Relaxed surfaces of CsDyO2 (P63/mmc)

Miller indices refer to the conventional cell with roughly a = 3.5 Å, c = 13.7 Å. A slab's termination, or an adsorbate's site, needn't be the most stable one. Unless it was free, the lattice is the bulk crystal's, which may come from another functional.

A (0001) slab (4 Cs, 4 Dy and 8 O atoms), relaxed in r2SCAN:
16
Lattice="3.529 0 0 0 6.1123 0 0 0 30.0171" pbc="T T F"
Cs 1.764 5.264 8.484
O 0 4.145 10.416
O 1.764 0.924 10.546
Dy 1.764 3.011 11.505
Dy 0 6.103 11.673
O 0 2.066 12.667
O 1.764 5.021 12.75
Cs 0 4.027 14.937
Cs 1.764 0.971 15.08
O 0 1.965 17.267
O 1.764 5.123 17.35
Dy 1.764 3.046 18.344
Dy 0 6.067 18.512
O 0 3.98 19.472
O 1.764 1.089 19.602
Cs 0 2.208 21.533

A (0001) slab (8 Cs, 8 Dy and 16 O atoms), relaxed in r2SCAN with the first 18 atoms held:
32
Lattice="3.529 0 0 0 6.1123 0 0 0 43.6542" pbc="T T F"
Cs 1.764 1.019 15.009
Cs 0 4.075 15.009
O 0 2.037 17.297
O 1.764 5.094 17.297
Dy 0 0 18.418
Dy 1.764 3.056 18.418
O 1.764 1.019 19.539
O 0 4.075 19.539
Cs 0 2.037 21.827
Cs 1.764 5.094 21.827
O 1.764 1.019 24.115
O 0 4.075 24.115
Dy 0 0 25.236
Dy 1.764 3.056 25.236
O 0 2.037 26.357
O 1.764 5.094 26.357
Cs 1.764 1.019 28.646
Cs 0 4.075 28.646
Cs 1.764 5.278 8.49
O 0 4.161 10.426
O 1.764 0.95 10.548
Dy 1.764 3.036 11.521
Dy 0 0.009 11.673
O 0 2.081 12.682
O 1.764 5.051 12.752
O 0 1.995 30.902
O 1.764 5.137 30.972
Dy 1.764 3.065 31.982
Dy 0 6.092 32.134
O 0 4.006 33.106
O 1.764 1.105 33.228
Cs 0 2.222 35.164
